Relaxed structures: Sn(100) on AlF3(10−10) (rhombohedral trifluoride structure)

The metal film is strained to fit the substrate, and the learned potential PET-MAD placed it. DFT then relaxed the substrate's upper half and the film's two nearest planes, with the rest of the film rigid.

The strained film alone (48 Sn atoms), relaxed in r2SCAN+rVV10:
48
Lattice="-3.4455 8.9636 0 -11.6597 -4.4818 0 0 0 31.7217" pbc="T T F"
Sn -10.665 -3.204 17.674
Sn -7.715 -2.169 17.716
Sn -4.826 -0.961 17.687
Sn -11.799 -0.219 17.687
Sn -1.883 0.057 17.74
Sn -8.871 0.838 17.743
Sn -5.978 2.02 17.674
Sn -12.953 2.771 17.694
Sn -3.037 3.078 17.718
Sn -7.123 5.011 17.692
Sn -10.011 3.802 17.753
Sn -4.185 6.055 17.756
Sn -11.253 -1.701 20.359
Sn -8.295 -0.695 20.383
Sn -5.426 0.544 20.356
Sn -12.401 1.286 20.358
Sn -2.47 1.558 20.386
Sn -9.444 2.299 20.411
Sn -6.572 3.526 20.357
Sn -13.553 4.281 20.357
Sn -3.612 4.534 20.396
Sn -10.597 5.297 20.399
Sn -7.72 6.519 20.361
Sn -4.764 7.533 20.411
Sn -10.5 -3.65 23.236
Sn -7.872 -1.783 23.236
Sn -4.67 -1.409 23.236
Sn -11.648 -0.662 23.236
Sn -2.042 0.458 23.236
Sn -9.02 1.205 23.236
Sn -5.818 1.578 23.236
Sn -12.797 2.326 23.236
Sn -3.191 3.446 23.236
Sn -10.169 4.193 23.236
Sn -6.967 4.566 23.236
Sn -4.339 6.434 23.236
Sn -11.361 -1.409 26.17
Sn -8.159 -1.036 26.17
Sn -5.531 0.832 26.17
Sn -2.329 1.205 26.17
Sn -12.51 1.579 26.17
Sn -9.308 1.952 26.17
Sn -6.68 3.819 26.17
Sn -3.478 4.193 26.17
Sn -13.658 4.566 26.17
Sn -10.456 4.94 26.17
Sn -7.828 6.807 26.17
Sn -4.626 7.181 26.17

The substrate's slab alone (24 Al and 72 F atoms), relaxed in r2SCAN+rVV10:
96
Lattice="-3.4455 8.9636 0 -11.6597 -4.4818 0 0 0 31.7217" pbc="T T F"
F -9.545 -3.097 5.5
F -11.268 1.385 5.5
F -5.054 2.615 5.503
F -6.777 7.097 5.503
F -7.877 0.176 6.797
F -1.625 1.316 6.797
F -9.6 4.658 6.797
F -3.348 5.798 6.797
Al -4.026 -1.445 6.904
F -11.884 -1.04 6.922
F -5.413 -0.468 6.921
Al -11.508 0.614 6.903
Al -5.748 3.037 6.904
F -13.607 3.442 6.922
F -7.136 4.014 6.921
Al -13.231 5.096 6.903
F -10.993 -3.19 7.902
F -12.716 1.292 7.902
F -6.192 1.727 7.905
F -7.915 6.209 7.905
F -3.051 -0.632 8.058
Al -6.809 -0.006 8.078
F -10.241 0.665 8.059
Al -0.953 2.166 8.077
F -4.774 3.85 8.058
Al -8.532 4.475 8.078
F -11.964 5.147 8.059
Al -2.676 6.647 8.077
F -7.124 -1.751 8.369
F -8.847 2.731 8.369
F -2.355 3.251 8.37
F -4.078 7.732 8.37
F -8.015 0.495 9.309
F -1.512 0.986 9.309
F -9.738 4.977 9.309
F -3.235 5.468 9.309
Al -7.773 -2.988 9.477
F -11.724 -1.414 9.477
Al -1.943 -0.747 9.477
F -5.545 -0.08 9.477
Al -9.496 1.494 9.477
F -13.446 3.068 9.477
Al -3.666 3.735 9.477
F -7.268 4.402 9.477
F -9.263 -2.014 9.749
F -4.12 2.014 9.749
F -10.985 2.468 9.749
F -5.843 6.496 9.749
F -3.298 -0.234 10.573
F -10.159 0.207 10.574
F -5.021 4.248 10.573
F -11.882 4.689 10.574
Al -10.625 -1.525 10.839
Al -4.804 0.74 10.839
Al -12.348 2.957 10.839
Al -6.527 5.221 10.839
F -7.009 -2.167 10.92
F -8.732 2.315 10.92
F -2.55 3.638 10.921
F -4.273 8.12 10.921
F -11.042 -3.253 11.027
F -12.764 1.229 11.027
F -6.271 1.743 11.029
F -7.993 6.225 11.029
F -11.916 -1.035 11.966
F -5.435 -0.489 11.967
F -13.639 3.447 11.966
F -7.158 3.993 11.967
Al -11.584 -4.424 12.291
F -9.495 -1.622 12.252
Al -13.307 0.058 12.291
F -4.03 1.568 12.253
Al -7.46 2.249 12.291
F -11.218 2.86 12.252
F -5.753 6.049 12.253
Al -9.182 6.731 12.291
F -8.068 0.512 12.48
F -1.541 0.941 12.48
F -9.791 4.994 12.48
F -3.264 5.423 12.48
F -7.135 -1.77 13.449
Al -8.546 -0.824 13.435
Al -2.79 1.614 13.435
F -8.858 2.711 13.449
F -2.378 3.263 13.448
Al -10.269 3.657 13.435
Al -4.513 6.096 13.435
F -4.101 7.745 13.448
F -10.879 -3.575 13.551
F -12.602 0.906 13.551
F -6.369 2.093 13.553
F -8.091 6.575 13.553
F -9.278 -0.428 14.821
F -3.067 0.842 14.828
F -11.001 4.053 14.821
F -4.79 5.324 14.828

The strained film alone (48 Sn atoms), relaxed in r2SCAN+rVV10:
48
Lattice="-3.4455 8.9636 0 -11.6597 -4.4818 0 0 0 31.7217" pbc="T T F"
Sn -10.576 -3.267 17.336
Sn -7.626 -2.236 17.336
Sn -4.746 -1.026 17.336
Sn -11.724 -0.279 17.336
Sn -1.796 0.005 17.336
Sn -8.774 0.752 17.336
Sn -5.894 1.961 17.336
Sn -12.873 2.708 17.336
Sn -2.945 2.992 17.336
Sn -9.923 3.739 17.336
Sn -7.043 4.949 17.336
Sn -4.093 5.98 17.336
Sn -11.152 -1.753 19.993
Sn -8.194 -0.744 19.992
Sn -5.322 0.488 19.993
Sn -12.3 1.235 19.993
Sn -2.364 1.497 19.992
Sn -9.342 2.244 19.992
Sn -6.47 3.476 19.993
Sn -13.449 4.223 19.993
Sn -3.512 4.485 19.992
Sn -10.491 5.232 19.992
Sn -7.619 6.464 19.993
Sn -4.661 7.473 19.992
Sn -10.414 -3.673 22.847
Sn -7.786 -1.806 22.847
Sn -4.584 -1.432 22.847
Sn -11.562 -0.685 22.847
Sn -1.956 0.435 22.847
Sn -8.935 1.182 22.847
Sn -5.733 1.556 22.847
Sn -12.711 2.302 22.847
Sn -3.105 3.423 22.847
Sn -10.083 4.17 22.847
Sn -6.881 4.543 22.847
Sn -4.253 6.411 22.847
Sn -11.275 -1.432 25.781
Sn -8.073 -1.059 25.781
Sn -5.445 0.809 25.781
Sn -2.243 1.182 25.781
Sn -12.424 1.556 25.781
Sn -9.222 1.929 25.781
Sn -6.594 3.797 25.781
Sn -3.392 4.17 25.781
Sn -13.572 4.543 25.781
Sn -10.37 4.917 25.781
Sn -7.742 6.784 25.781
Sn -4.54 7.158 25.781
